Relaxed structures: P21/c LaTaO4(100) on I-42d CuInS2(110)

2 cells of LaTaO4(100) on 2 of CuInS2(110), with [001] along [1-10]; the film is strained by −0.2% and −0.3% in the plane and +0.3% along its normal. The learned potential PET-MAD placed the film on the substrate, for up to three pairs of terminations. DFT then relaxed up to 6 Å on each side of the interface, with the rest of the substrate held and the rest of the film rigid, and the same atoms of each slab alone.

The interface (24 Cu, 24 In, 24 La, 96 O, 48 S and 24 Ta atoms), relaxed in r2SCAN+rVV10:
240
Lattice="4.4591 6.3681 0 -9.0945 6.3681 0 0 0 57.6" pbc="T T F"
S 1.046 3.769 6.703
S -1.272 10.137 6.703
S -1.075 0.843 6.827
S -3.393 7.211 6.827
In -5.427 5.997 7.435
In 1.35 5.997 7.435
Cu -0.854 2.984 7.503
Cu -3.172 9.352 7.503
Cu -4.719 3.312 8.685
Cu 2.058 3.312 8.685
S -2.435 3.916 8.772
S -4.753 10.284 8.772
In -9.027 6.399 8.852
In -2.251 6.399 8.852
S -6.765 7.344 8.992
S 0.012 7.344 8.992
S -5.639 4.064 10.677
S 1.138 4.064 10.677
In -1.183 3.179 10.787
Cu -5.688 6.367 10.787
Cu 1.089 6.367 10.787
In -3.501 9.547 10.787
S -3.504 7.072 10.912
S 3.273 7.072 10.912
S -6.908 7.072 12.623
S -0.131 7.072 12.623
Cu 0 0 12.736
In -4.547 3.184 12.736
In 2.229 3.184 12.736
Cu -2.318 6.368 12.736
S -2.231 4.072 12.849
S -4.549 10.441 12.849
S -1.072 0.888 14.567
S -3.39 7.256 14.567
Cu -1.159 3.184 14.68
In -5.706 6.368 14.68
In 1.071 6.368 14.68
Cu -3.477 9.552 14.68
S 1.028 3.888 14.793
S -1.29 10.256 14.793
S -2.36 3.888 16.51
S -4.678 10.256 16.51
In 0 0 16.623
Cu -4.547 3.184 16.623
Cu 2.23 3.184 16.623
In -2.318 6.368 16.623
S -6.778 7.256 16.736
S -0.001 7.257 16.736
S -5.619 4.072 18.454
S 1.157 4.073 18.454
In -1.159 3.184 18.567
Cu -5.706 6.368 18.567
Cu 1.071 6.368 18.567
In -3.477 9.552 18.567
S -3.519 7.072 18.68
S 3.257 7.072 18.68
S -6.908 7.072 20.397
S -0.131 7.072 20.397
Cu 0 0 20.51
In -4.547 3.184 20.51
In 2.23 3.184 20.51
Cu -2.318 6.368 20.51
S -2.231 4.072 20.623
S -4.549 10.441 20.623
S -1.072 0.888 22.341
S -3.39 7.256 22.341
Cu -1.159 3.184 22.454
In -5.706 6.368 22.454
In 1.071 6.368 22.454
Cu -3.477 9.552 22.454
S 1.028 3.888 22.567
S -1.29 10.256 22.567
S -2.412 3.908 24.218
S -4.684 10.254 24.26
In -2.332 6.379 24.415
In 4.451 6.363 24.395
Cu -6.861 9.529 24.398
S -6.784 7.235 24.508
S -0.024 7.278 24.487
Cu -0.142 9.587 24.472
In -1.151 3.229 26.213
S 1.179 4.058 26.24
In -3.389 9.53 26.241
Cu -5.743 6.305 26.336
Cu 0.984 6.33 26.312
S -5.546 4.021 26.418
S 3.149 7.118 26.409
S -3.584 7.08 26.455
Cu -8.852 6.292 27.73
S -2.251 4.184 28.199
S -0.202 6.893 28.159
S -6.851 7.068 28.178
S -4.539 10.469 28.233
Cu -2.451 6.507 28.313
In -6.78 9.476 28.258
In 0.095 9.27 28.449
O 1.527 3.826 30.127
O -3.029 7.001 30.232
O -3.155 2.293 30.342
O -0.952 9.985 30.351
O -7.661 5.396 30.524
La -0.852 2.841 30.56
La -5.44 6.122 30.624
La 1.122 6.219 30.664
O 3.429 6.811 30.654
O -5.537 8.444 30.776
La -3.351 9.393 30.787
O -0.995 5.119 30.923
O 0.96 1.736 31.816
Ta -8.791 6.171 31.844
Ta -2.157 6.265 31.85
O -0.645 7.597 31.84
Ta -4.201 3.011 31.853
O -3.644 4.924 31.879
Ta -6.692 9.456 31.905
O -5.156 10.742 31.966
O 1.231 4.546 32.693
O -3.326 7.749 32.732
O -2.503 2.501 32.757
O -6.989 5.797 32.856
O -0.834 9.756 33.441
O -1.5 5.568 33.598
O 3.812 6.589 33.561
O -6.064 8.686 33.561
O 1.089 6.763 34.343
Ta -1.785 1.641 34.393
O -0.37 3.043 34.374
Ta -6.376 4.839 34.387
Ta 0.261 4.947 34.385
O -4.882 6.211 34.42
Ta -4.275 8.091 34.405
O -3.476 9.953 34.353
O -2.817 2.64 35.687
O 1.573 4.328 35.669
La -3.077 5.029 35.726
O -7.364 5.824 35.687
O -2.974 7.512 35.669
La -0.655 8.081 35.724
La -7.624 8.213 35.726
La -5.202 11.265 35.724
O -0.853 0.898 35.996
O -5.4 4.082 35.996
O -0.752 5.567 35.999
O -5.299 8.751 35.999
O 0.588 2.643 37.766
O -3.959 5.827 37.766
O 0.396 7.52 37.77
O -4.151 10.704 37.77
La -1.734 1.694 38.038
La -6.281 4.879 38.038
La 0.295 5.018 38.045
La -4.252 8.202 38.045
O -1.998 4.081 38.089
O 2.621 5.574 38.083
O -6.545 7.265 38.089
O -1.926 8.759 38.083
O 0.099 0.5 39.373
O -4.448 3.684 39.373
Ta -3.003 5.069 39.378
O -1.454 6.337 39.385
Ta -0.646 8.168 39.374
Ta -7.55 8.253 39.378
O -6.002 9.521 39.385
Ta -5.193 11.352 39.374
O 0.394 3.338 40.222
O -4.154 6.522 40.222
O 1.112 7.595 40.231
O -3.435 10.778 40.231
O -2.338 4.268 41.029
O 2.925 5.346 41.024
O -6.885 7.452 41.029
O -1.622 8.53 41.024
O -1.231 1.809 41.879
Ta -0.577 3.694 41.879
O -5.778 4.993 41.879
O 0.236 5.524 41.878
Ta 1.782 6.794 41.878
Ta -5.124 6.879 41.879
O -4.312 8.708 41.878
Ta -2.766 9.978 41.878
O 0.71 3.096 43.158
La -3.94 3.796 43.215
O -3.837 6.28 43.158
La -1.518 6.849 43.213
La -8.487 6.98 43.215
O 0.779 7.776 43.176
La -6.065 10.033 43.213
O -3.768 10.96 43.176
O -1.615 4.335 43.488
O 2.743 6.034 43.485
O -6.162 7.519 43.488
O -1.804 9.217 43.485
O -0.275 1.411 45.255
O -4.822 4.595 45.255
O -0.467 6.288 45.259
O -5.014 9.472 45.259
La -0.567 3.785 45.534
La 1.862 6.83 45.527
La -5.115 6.969 45.534
La -2.685 10.014 45.527
O -2.861 2.848 45.578
O 1.758 4.342 45.572
O -7.408 6.032 45.578
O -2.789 7.526 45.572
Ta -3.864 3.88 46.861
O -2.308 5.096 46.883
O 3.686 5.643 46.874
Ta -1.471 6.948 46.857
Ta -8.411 7.064 46.861
O -6.855 8.28 46.883
O -0.861 8.827 46.874
Ta -6.018 10.132 46.857
O -0.469 2.072 47.758
O -5.016 5.256 47.758
O 0.213 6.339 47.762
O -4.335 9.523 47.762
O -3.208 3.002 48.48
O 2.03 4.087 48.478
O -7.755 6.186 48.48
O -2.517 7.271 48.478
O -0.623 4.245 49.4
O 2.312 6.935 49.399
O -5.17 7.43 49.4
O -2.235 10.119 49.399
Ta -1.446 2.458 49.488
Ta -5.993 5.641 49.488
Ta 0.914 5.552 49.488
Ta -3.633 8.736 49.488
La -2.431 5.622 50.338
La -6.978 8.806 50.338
La -0.322 8.89 50.343
La -4.869 12.074 50.343
O -0.103 1.727 50.611
O -4.65 4.911 50.611
O -0.231 6.563 50.614
O -4.778 9.747 50.614
O -2.539 3.102 50.927
O 1.895 4.741 50.927
O -7.087 6.286 50.927
O -2.653 7.925 50.927

The strained slab of P21/c LaTaO4(100) alone (24 La, 96 O and 24 Ta atoms), relaxed in r2SCAN+rVV10:
144
Lattice="4.4591 6.3681 0 -9.0945 6.3681 0 0 0 34.56" pbc="T T F"
O -3.138 2.383 6.982
O 1.427 3.93 6.978
O -7.686 5.567 6.981
O -3.12 7.114 6.978
O -1.003 5.288 7.296
O 3.425 6.933 7.298
O -5.55 8.472 7.296
O -1.122 10.117 7.298
La -0.89 2.966 7.57
La -5.437 6.151 7.57
La 1.204 6.242 7.566
La -3.343 9.426 7.567
Ta -4.226 3.033 8.421
Ta -8.773 6.217 8.421
Ta -2.138 6.316 8.421
Ta -6.685 9.5 8.421
O 1.004 1.734 8.511
O -3.543 4.918 8.511
O -0.601 7.603 8.511
O -5.148 10.787 8.511
O -2.48 2.477 9.431
O 1.282 4.58 9.423
O -7.027 5.661 9.43
O -3.265 7.764 9.424
O -1.451 5.512 10.15
O -5.999 8.696 10.15
O 3.789 6.588 10.151
O -0.759 9.772 10.151
O -0.363 3.018 11.012
O -4.911 6.202 11.012
O 1.072 6.758 11.006
O -3.475 9.942 11.006
Ta -1.817 1.605 11.05
Ta -6.365 4.789 11.05
Ta 0.245 4.907 11.05
Ta -4.303 8.091 11.05
O -2.823 2.628 12.34
O 1.567 4.316 12.321
O -7.371 5.812 12.34
O -2.98 7.5 12.321
La -3.083 5.017 12.379
La -0.661 8.069 12.377
La -7.63 8.201 12.379
La -5.209 11.253 12.377
O -0.859 0.886 12.649
O -5.406 4.07 12.649
O -0.758 5.555 12.651
O -5.306 8.739 12.651
O 0.582 2.631 14.418
O -3.965 5.815 14.418
O 0.39 7.508 14.423
O -4.157 10.692 14.423
La -1.74 1.683 14.691
O -2.004 4.069 14.742
La -6.287 4.867 14.691
La 0.289 5.006 14.698
O 2.615 5.562 14.735
O -6.551 7.253 14.742
La -4.258 8.19 14.698
O -1.932 8.747 14.735
O 0.093 0.488 16.026
O -4.454 3.672 16.026
Ta -3.009 5.057 16.031
O -1.46 6.325 16.037
Ta -7.556 8.241 16.031
Ta -0.652 8.156 16.026
O -6.008 9.509 16.037
Ta -5.2 11.34 16.026
O 0.387 3.326 16.875
O -4.16 6.51 16.875
O 1.106 7.583 16.883
O -3.441 10.767 16.883
O -2.344 4.256 17.681
O 2.919 5.334 17.677
O -6.891 7.44 17.681
O -1.628 8.519 17.677
O -1.237 1.797 18.532
Ta -0.583 3.683 18.532
O -5.784 4.981 18.532
O 0.23 5.512 18.531
Ta 1.775 6.782 18.53
Ta -5.13 6.867 18.532
O -4.318 8.696 18.531
Ta -2.772 9.966 18.53
O 0.704 3.084 19.81
O -3.843 6.268 19.81
O 0.773 7.764 19.829
O -3.774 10.948 19.829
La -3.946 3.784 19.868
La -1.524 6.837 19.866
La -8.493 6.968 19.868
La -6.071 10.021 19.866
O -1.621 4.323 20.14
O 2.737 6.022 20.138
O -6.168 7.507 20.14
O -1.81 9.206 20.138
O -0.281 1.399 21.907
O -4.828 4.583 21.907
O -0.473 6.276 21.912
O -5.02 9.46 21.912
O -2.867 2.836 22.231
La -0.574 3.773 22.187
O 1.752 4.33 22.224
O -7.414 6.021 22.231
La 1.856 6.819 22.18
La -5.121 6.957 22.187
O -2.795 7.514 22.224
La -2.691 10.002 22.18
Ta -3.87 3.868 23.513
O -2.314 5.084 23.535
O 3.68 5.631 23.527
Ta -1.477 6.936 23.51
Ta -8.417 7.052 23.513
O -6.861 8.268 23.535
O -0.867 8.815 23.527
Ta -6.024 10.12 23.51
O -0.475 2.06 24.411
O -5.022 5.244 24.411
O 0.206 6.327 24.415
O -4.341 9.511 24.415
O -3.214 2.99 25.132
O 2.024 4.075 25.13
O -7.762 6.174 25.132
O -2.523 7.26 25.13
Ta -1.452 2.446 26.141
O -0.629 4.234 26.052
Ta 0.908 5.54 26.141
Ta -5.999 5.63 26.141
O 2.306 6.923 26.051
O -5.176 7.418 26.052
Ta -3.639 8.724 26.141
O -2.241 10.107 26.051
La -2.437 5.61 26.991
La -6.984 8.794 26.991
La -0.328 8.878 26.995
La -4.875 12.062 26.995
O -0.109 1.715 27.263
O -4.656 4.899 27.263
O -0.237 6.551 27.266
O -4.784 9.735 27.266
O -2.545 3.09 27.58
O 1.889 4.729 27.579
O -7.093 6.274 27.58
O -2.659 7.913 27.579
